Relaxed structures: I41/amd Sn(100) on C2/m NbAs2(20-1)

5 cells of Sn(100) on 4 of NbAs2(20-1), with [01-1] along [010]; the film is strained by +4.5% and −3.9% in the plane and +0.1% along its normal. The learned potential PET-MAD placed the film on the substrate, for up to three pairs of terminations. DFT then relaxed up to 6 Å on each side of the interface, with the rest of the substrate held and the rest of the film rigid, and the same atoms of each slab alone.

The interface (As48Nb24Sn40), relaxed in r2SCAN+rVV10:
112
Lattice="-6.809 0 0 0 -13.7172 0 0 0 38.4" pbc="T T F"
As -6.806 -7.531 7.673
As -3.401 -7.531 7.673
As -5.104 -0.672 7.673
As -1.699 -0.672 7.673
As -6.805 -11.342 7.869
As -3.4 -11.342 7.869
As -5.103 -4.484 7.869
As -1.698 -4.484 7.869
Nb -5.107 -9.426 8.468
Nb -1.702 -9.426 8.468
Nb -3.404 -2.567 8.468
Nb 0 -2.567 8.468
Nb -6.808 -13.441 9.557
Nb -3.404 -13.441 9.557
Nb -5.106 -6.582 9.557
Nb -1.701 -6.582 9.557
As -5.107 -11.474 10.129
As -1.702 -11.474 10.129
As -3.405 -4.616 10.129
As 0 -4.616 10.129
As -6.807 -8.582 10.379
As -3.402 -8.582 10.379
As -5.105 -1.724 10.379
As -1.7 -1.724 10.379
As -5.107 -6.867 12.26
As -1.702 -6.867 12.26
As -3.405 -0.009 12.26
As 0 -0.009 12.26
As -5.107 -10.802 12.483
As -1.702 -10.802 12.483
As -3.405 -3.943 12.483
As 0 -3.943 12.483
Nb -3.405 -8.842 13.082
Nb 0 -8.842 13.082
Nb -5.107 -1.983 13.082
Nb -1.702 -1.983 13.082
Nb -5.107 -12.871 14.182
Nb -1.702 -12.871 14.182
Nb -3.405 -6.012 14.182
Nb 0 -6.012 14.182
As -3.405 -10.911 14.782
As 0 -10.911 14.782
As -5.107 -4.052 14.782
As -1.702 -4.052 14.782
As -5.104 -7.976 15.008
As -1.7 -7.976 15.004
As -3.404 -1.124 15.009
As 0 -1.125 15.011
As -5.104 -13.167 16.867
As -1.703 -13.164 16.865
As -6.794 -6.29 16.914
As -3.393 -6.293 16.913
As -6.803 -10.205 17.12
As -3.399 -10.208 17.124
As -5.104 -3.373 17.171
As -1.693 -3.373 17.168
Nb -5.09 -8.267 17.737
Nb -1.688 -8.261 17.721
Nb -3.401 -1.407 17.745
Nb -6.808 -1.406 17.75
Nb -3.41 -12.272 18.737
Nb -0.001 -12.272 18.748
Nb -5.092 -5.444 18.836
Nb -1.68 -5.434 18.84
As -5.104 -10.414 19.498
As -1.698 -10.41 19.454
As -6.787 -3.497 19.548
As -3.396 -3.504 19.522
As -6.788 -7.376 19.608
As -3.376 -7.364 19.604
As -5.103 -0.435 19.588
As -1.704 -0.428 19.588
Sn -3.509 -11.146 21.738
Sn -0.183 -11.489 21.765
Sn -5.181 -5.787 21.945
Sn -1.524 -5.47 21.928
Sn -0.152 -8.397 22.198
Sn -3.245 -8.207 22.222
Sn -3.533 -3.167 22.268
Sn -6.684 -2.862 22.261
Sn -1.835 -0.562 22.278
Sn -4.911 -0.269 22.285
Sn -0.484 -10.769 24.843
Sn -1.701 -6.162 24.944
Sn -4.335 -11.67 24.988
Sn -4.645 -5.292 24.984
Sn -6.018 -7.998 25.149
Sn -1.826 -13.434 25.204
Sn -3.041 -8.945 25.187
Sn -0.293 -3.502 25.203
Sn -3.209 -2.53 25.22
Sn -5.72 -0.728 25.227
Sn -5.241 -13.389 28.09
Sn -1.033 -11.771 28.084
Sn -3.879 -10.646 28.09
Sn -6.48 -9.028 28.084
Sn -2.517 -7.902 28.09
Sn -5.119 -6.284 28.084
Sn -1.155 -5.159 28.09
Sn -3.757 -3.541 28.084
Sn -6.603 -2.416 28.09
Sn -2.395 -0.798 28.084
Sn -1.791 -13.294 30.856
Sn -4.481 -11.859 30.865
Sn -0.429 -10.551 30.856
Sn -3.119 -9.115 30.865
Sn -5.876 -7.807 30.856
Sn -1.757 -6.372 30.865
Sn -4.514 -5.064 30.856
Sn -0.396 -3.628 30.865
Sn -3.153 -2.321 30.856
Sn -5.843 -0.885 30.865

The strained slab of I41/amd Sn(100) alone (Sn40), relaxed in r2SCAN+rVV10:
40
Lattice="-6.809 0 0 0 -13.7172 0 0 0 21.6" pbc="T T F"
Sn -5.155 -13.313 6.535
Sn -1.056 -11.914 6.525
Sn -3.794 -10.568 6.532
Sn -6.506 -9.171 6.525
Sn -2.433 -7.822 6.534
Sn -5.146 -6.425 6.529
Sn -1.073 -5.08 6.533
Sn -3.783 -3.683 6.529
Sn -6.519 -2.336 6.536
Sn -2.42 -0.94 6.527
Sn -1.769 -13.353 9.288
Sn -4.445 -11.884 9.294
Sn -0.409 -10.609 9.289
Sn -3.083 -9.14 9.295
Sn -5.857 -7.865 9.29
Sn -1.725 -6.392 9.295
Sn -4.495 -5.118 9.288
Sn -0.362 -3.651 9.293
Sn -3.132 -2.376 9.287
Sn -5.81 -0.909 9.294
Sn -5.218 -13.441 12.3
Sn -1.01 -11.823 12.294
Sn -3.856 -10.697 12.3
Sn -6.457 -9.079 12.294
Sn -2.494 -7.954 12.3
Sn -5.096 -6.336 12.294
Sn -1.133 -5.21 12.3
Sn -3.734 -3.592 12.294
Sn -6.58 -2.467 12.3
Sn -2.372 -0.849 12.294
Sn -1.768 -13.346 15.066
Sn -4.458 -11.91 15.075
Sn -0.406 -10.602 15.066
Sn -3.096 -9.167 15.075
Sn -5.853 -7.859 15.066
Sn -1.734 -6.423 15.075
Sn -4.492 -5.115 15.066
Sn -0.373 -3.68 15.075
Sn -3.13 -2.372 15.066
Sn -5.82 -0.936 15.075
